Relaxed crystal structures

CaEr2O4 (Fd-3m), relaxed in r2SCAN:
{"group": "Fd-3m", "origin": 2, "cell": {"a": 9.497}, "sites": [["Ca", "8a", 0.125, 0.125, 0.125], ["Er", "16d", 0.5, 0.5, 0.5], ["O", "32e", 0.2636, 0.2636, 0.2636]]}

C3N4 (I-43d), no spin, relaxed in r2SCAN:
{"group": "I-43d", "cell": {"a": 5.422}, "sites": [["C", "12b", 0.875, 0, 0.25], ["N", "16c", 0.2834, 0.2834, 0.2834]]}

BeB2O4 (Cc), no spin, relaxed in r2SCAN:
{"group": "Cc", "cell": {"a": 6.798, "b": 11.779, "c": 4.969, "beta": 89.5}, "sites": [["Be", "4a", 0.298, 0.2194, 0.656], ["Be", "4a", 0.4623, 0.6241, 0.4409], ["B", "4a", 0.5298, 0.044, 0.6569], ["B", "4a", 0.6854, 0.2422, 0.6761], ["B", "4a", 0.2092, 0.9492, 0.4573], ["B", "4a", 0.8385, 0.9097, 0.4515], ["O", "4a", 0.6307, 0.9786, 0.4245], ["O", "4a", 0.229, 0.8271, 0.4525], ["O", "4a", 0.6536, 0.6965, 0.4174], ["O", "4a", 0.3188, 0.0046, 0.6932], ["O", "4a", 0.8472, 0.1601, 0.7114], ["O", "4a", 0.3302, 0.3497, 0.6904], ["O", "4a", 0.5183, 0.1646, 0.6022], ["O", "4a", 0.0091, 0.9886, 0.4483]]}

BeB2O4 (Cc), no spin, relaxed in r2SCAN:
{"group": "Cc", "cell": {"a": 6.787, "b": 11.921, "c": 4.916, "beta": 90.36}, "sites": [["Be", "4a", 0.526, 0.0404, 0.656], ["Be", "4a", 0.4538, 0.6218, 0.4503], ["B", "4a", 0.3006, 0.2214, 0.6555], ["B", "4a", 0.6759, 0.2433, 0.6709], ["B", "4a", 0.1976, 0.9547, 0.4462], ["B", "4a", 0.8165, 0.9119, 0.448], ["O", "4a", 0.6383, 0.9731, 0.4328], ["O", "4a", 0.2238, 0.8263, 0.4323], ["O", "4a", 0.6584, 0.6948, 0.4308], ["O", "4a", 0.2949, 0.0008, 0.6944], ["O", "4a", 0.8341, 0.1632, 0.7064], ["O", "4a", 0.3236, 0.3406, 0.6922], ["O", "4a", 0.4975, 0.1773, 0.6032], ["O", "4a", -0.0082, 0.9868, 0.4483]]}
